Relaxed structures from a DFT study of CCHCHCHC adsorbed on Si-terminated ZrSi2(021) (axes c < a < b)

They can include metastable forms and reference structures, such as a clean host or a free molecule. Learned potentials proposed many of the starting structures, and made any amorphous part.

A slab (C5H3Si36Zr18), relaxed in rev-vdW-DF2 with the first 30 atoms held:
62
Lattice="9.9472 0 0 -3.7619 9.2084 0 0 0 25" pbc="T T F"
Si 2.498 0.55 6
Si 4.559 3.619 6
Si 6.621 6.689 6
Si 7.399 1.712 6.352
Si -0.487 4.781 6.352
Si 1.575 7.851 6.352
Zr 9.669 0.187 7.045
Zr 1.783 3.256 7.045
Zr 3.845 6.326 7.045
Zr 4.782 1.242 7.301
Zr 6.844 4.311 7.301
Zr -1.041 7.381 7.301
Si -0.833 2.787 7.994
Si 1.229 5.856 7.994
Si 3.291 8.926 7.994
Si 2.007 0.879 8.345
Si 4.068 3.949 8.345
Si 6.13 7.018 8.345
Si 5.917 2.707 9.291
Si -1.969 5.777 9.291
Si 0.093 8.846 9.291
Si 8.756 0.8 9.642
Si 0.871 3.869 9.642
Si 2.932 6.939 9.642
Zr 3.141 2.345 10.335
Zr 5.202 5.414 10.335
Zr -2.683 8.484 10.335
Zr 6.14 0.33 10.591
Zr 8.202 3.4 10.591
Zr 0.316 6.469 10.591
Si 0.514 1.881 11.31
Si 2.573 4.947 11.28
Si 4.64 8.024 11.28
Si 5.414 3.065 11.642
Si -2.491 6.105 11.641
Si -0.414 9.187 11.665
Si 7.239 1.839 12.602
Si -0.665 4.88 12.602
Si 1.404 7.965 12.604
Si 2.281 2.955 12.97
Si 4.317 6.008 12.991
Si -3.574 9.047 12.97
Zr 4.59 1.428 13.621
Zr 6.616 4.463 13.647
Zr -1.287 7.486 13.619
Zr 1.659 5.56 13.869
Zr 3.727 8.639 13.869
Zr -0.381 2.482 14.014
Si 1.983 0.892 14.448
Si 3.886 4.11 14.529
Si 5.91 7.125 14.528
Si 7.006 1.954 14.947
Si -0.86 5.052 14.946
Si 1.152 8.133 14.953
C -0.395 9.165 15.4
C 0.834 1.658 15.678
C 3.195 0.071 16.839
C 1.108 1.462 17.008
C 2.21 0.727 17.545
H 0.19 8.776 17.456
H 0.431 1.905 17.754
H 2.283 0.675 18.635

A slab (C5H3Si36Zr18), relaxed in rev-vdW-DF2 with the first 30 atoms held:
62
Lattice="9.9472 0 0 -3.7619 9.2084 0 0 0 25" pbc="T T F"
Si 2.498 0.55 6
Si 4.559 3.619 6
Si 6.621 6.689 6
Si 7.399 1.712 6.352
Si -0.487 4.781 6.352
Si 1.575 7.851 6.352
Zr 9.669 0.187 7.045
Zr 1.783 3.256 7.045
Zr 3.845 6.326 7.045
Zr 4.782 1.242 7.301
Zr 6.844 4.311 7.301
Zr -1.041 7.381 7.301
Si -0.833 2.787 7.994
Si 1.229 5.856 7.994
Si 3.291 8.926 7.994
Si 2.007 0.879 8.345
Si 4.068 3.949 8.345
Si 6.13 7.018 8.345
Si 5.917 2.707 9.291
Si -1.969 5.777 9.291
Si 0.093 8.846 9.291
Si 8.756 0.8 9.642
Si 0.871 3.869 9.642
Si 2.932 6.939 9.642
Zr 3.141 2.345 10.335
Zr 5.202 5.414 10.335
Zr -2.683 8.484 10.335
Zr 6.14 0.33 10.591
Zr 8.202 3.4 10.591
Zr 0.316 6.469 10.591
Si 0.523 1.869 11.268
Si 2.571 4.955 11.3
Si 4.642 8.026 11.281
Si 5.412 3.043 11.647
Si -2.482 6.129 11.665
Si -0.416 9.192 11.651
Si 7.243 1.829 12.587
Si -0.652 4.874 12.594
Si 1.425 7.94 12.586
Si 2.27 2.89 12.973
Si 4.316 6.014 13.025
Si -3.554 9.06 13.022
Zr 4.563 1.399 13.61
Zr 6.593 4.477 13.628
Zr -1.263 7.568 13.653
Zr -0.342 2.49 13.884
Zr 3.723 8.641 13.876
Zr 1.642 5.473 13.98
Si 1.859 0.964 14.536
Si 3.926 4.039 14.464
Si 5.922 7.162 14.574
Si 7.049 2.013 14.924
Si 1.211 8.149 14.946
Si -1.067 5.153 15.049
C 0.315 3.942 15.475
C 0.001 6.763 15.469
C 1.181 4.251 16.508
H 1.925 3.507 16.821
C 0.35 6.533 16.898
C 1.001 5.423 17.348
H 0.142 7.351 17.599
H 1.362 5.387 18.378

A slab (C5H3Si36Zr18), relaxed in rev-vdW-DF2 with the first 30 atoms held:
62
Lattice="9.9472 0 0 -3.7619 9.2084 0 0 0 25" pbc="T T F"
Si 2.498 0.55 6
Si 4.559 3.619 6
Si 6.621 6.689 6
Si 7.399 1.712 6.352
Si -0.487 4.781 6.352
Si 1.575 7.851 6.352
Zr 9.669 0.187 7.045
Zr 1.783 3.256 7.045
Zr 3.845 6.326 7.045
Zr 4.782 1.242 7.301
Zr 6.844 4.311 7.301
Zr -1.041 7.381 7.301
Si -0.833 2.787 7.994
Si 1.229 5.856 7.994
Si 3.291 8.926 7.994
Si 2.007 0.879 8.345
Si 4.068 3.949 8.345
Si 6.13 7.018 8.345
Si 5.917 2.707 9.291
Si -1.969 5.777 9.291
Si 0.093 8.846 9.291
Si 8.756 0.8 9.642
Si 0.871 3.869 9.642
Si 2.932 6.939 9.642
Zr 3.141 2.345 10.335
Zr 5.202 5.414 10.335
Zr -2.683 8.484 10.335
Zr 6.14 0.33 10.591
Zr 8.202 3.4 10.591
Zr 0.316 6.469 10.591
Si 0.507 1.895 11.277
Si 2.577 4.952 11.313
Si 4.644 8.02 11.303
Si 5.412 3.005 11.604
Si -2.463 6.153 11.627
Si -0.433 9.199 11.645
Si 7.22 1.808 12.598
Si -0.667 4.916 12.6
Si 1.39 7.978 12.601
Si 2.199 2.926 13.003
Si 4.299 6.026 12.959
Si -3.552 9.118 12.993
Zr 6.606 4.46 13.527
Zr 4.521 1.42 13.665
Zr -1.288 7.572 13.665
Zr -0.43 2.525 13.859
Zr 1.626 5.598 13.874
Zr 3.706 8.625 13.888
Si 3.903 4.1 14.528
Si 5.965 7.151 14.485
Si 1.776 1.042 14.564
Si 6.97 2.037 14.974
Si -0.997 5.09 14.973
Si 1.176 8.127 14.955
C 5.425 3.14 15.184
C 7.232 5.949 15.274
C 5.001 3.849 16.404
C 6.68 5.802 16.637
H 4.288 3.33 17.057
C 5.701 4.927 17.064
H 7.053 6.495 17.402
H 5.366 5.088 18.094

A slab (C5H3Si36Zr18), relaxed in rev-vdW-DF2 with the first 30 atoms held:
62
Lattice="9.9472 0 0 -3.7619 9.2084 0 0 0 25" pbc="T T F"
Si 2.498 0.55 6
Si 4.559 3.619 6
Si 6.621 6.689 6
Si 7.399 1.712 6.352
Si -0.487 4.781 6.352
Si 1.575 7.851 6.352
Zr 9.669 0.187 7.045
Zr 1.783 3.256 7.045
Zr 3.845 6.326 7.045
Zr 4.782 1.242 7.301
Zr 6.844 4.311 7.301
Zr -1.041 7.381 7.301
Si -0.833 2.787 7.994
Si 1.229 5.856 7.994
Si 3.291 8.926 7.994
Si 2.007 0.879 8.345
Si 4.068 3.949 8.345
Si 6.13 7.018 8.345
Si 5.917 2.707 9.291
Si -1.969 5.777 9.291
Si 0.093 8.846 9.291
Si 8.756 0.8 9.642
Si 0.871 3.869 9.642
Si 2.932 6.939 9.642
Zr 3.141 2.345 10.335
Zr 5.202 5.414 10.335
Zr -2.683 8.484 10.335
Zr 6.14 0.33 10.591
Zr 8.202 3.4 10.591
Zr 0.316 6.469 10.591
Si 0.514 1.868 11.343
Si 2.576 4.952 11.287
Si 4.651 8.026 11.342
Si 5.422 3.039 11.667
Si -2.477 6.126 11.676
Si -0.422 9.184 11.676
Si 7.275 1.795 12.577
Si -0.65 4.896 12.595
Si 1.407 7.959 12.595
Si 2.182 2.945 12.859
Si 4.284 6.075 12.859
Si -3.627 9.118 12.918
Zr 4.597 1.384 13.642
Zr 6.642 4.43 13.642
Zr -1.348 7.587 13.702
Zr 1.638 5.581 13.813
Zr -0.377 2.51 13.912
Zr 3.72 8.609 13.912
Si 3.848 4.094 14.681
Si 2.097 1.428 14.816
Si 5.654 6.724 14.817
Si 7.05 1.946 14.914
Si -0.866 5.069 14.931
Si 1.166 8.093 14.931
C 3.498 2.506 15.607
C 5.186 5.018 15.607
C 4.263 2.287 16.771
C 5.678 4.392 16.771
H 4.092 1.363 17.343
C 5.234 3.163 17.306
H 6.469 4.899 17.343
H 5.727 2.832 18.224

A slab (C5H3Si36Zr18), relaxed in rev-vdW-DF2 with the first 30 atoms held:
62
Lattice="9.9472 0 0 -3.7619 9.2084 0 0 0 25" pbc="T T F"
Si 2.498 0.55 6
Si 4.559 3.619 6
Si 6.621 6.689 6
Si 7.399 1.712 6.352
Si -0.487 4.781 6.352
Si 1.575 7.851 6.352
Zr 9.669 0.187 7.045
Zr 1.783 3.256 7.045
Zr 3.845 6.326 7.045
Zr 4.782 1.242 7.301
Zr 6.844 4.311 7.301
Zr -1.041 7.381 7.301
Si -0.833 2.787 7.994
Si 1.229 5.856 7.994
Si 3.291 8.926 7.994
Si 2.007 0.879 8.345
Si 4.068 3.949 8.345
Si 6.13 7.018 8.345
Si 5.917 2.707 9.291
Si -1.969 5.777 9.291
Si 0.093 8.846 9.291
Si 8.756 0.8 9.642
Si 0.871 3.869 9.642
Si 2.932 6.939 9.642
Zr 3.141 2.345 10.335
Zr 5.202 5.414 10.335
Zr -2.683 8.484 10.335
Zr 6.14 0.33 10.591
Zr 8.202 3.4 10.591
Zr 0.316 6.469 10.591
Si 0.515 1.881 11.227
Si 2.581 4.961 11.288
Si 4.631 8.012 11.288
Si -0.395 9.174 11.649
Si 5.389 3.071 11.662
Si 7.443 6.128 11.662
Si 7.213 1.82 12.578
Si -0.657 4.912 12.578
Si 1.428 7.95 12.575
Si 2.281 2.937 13.001
Si 4.336 5.996 13.034
Si -3.556 9.056 13.001
Zr 4.567 1.415 13.631
Zr -1.282 7.516 13.631
Zr 6.617 4.464 13.695
Zr -0.384 2.485 13.837
Zr 1.667 5.571 13.861
Zr 3.72 8.629 13.861
Si 1.892 0.956 14.544
Si 3.868 4.077 14.567
Si 5.936 7.156 14.567
Si 1.176 8.119 14.905
Si 7.044 1.942 14.956
Si -0.834 5.023 14.956
C 8.075 3.485 15.431
C 0.681 1.771 15.658
C 8.25 3.368 16.893
C 0.414 1.951 16.986
C -0.688 2.692 17.542
H 7.506 3.868 17.526
H 1.077 1.506 17.745
H -0.727 2.719 18.635
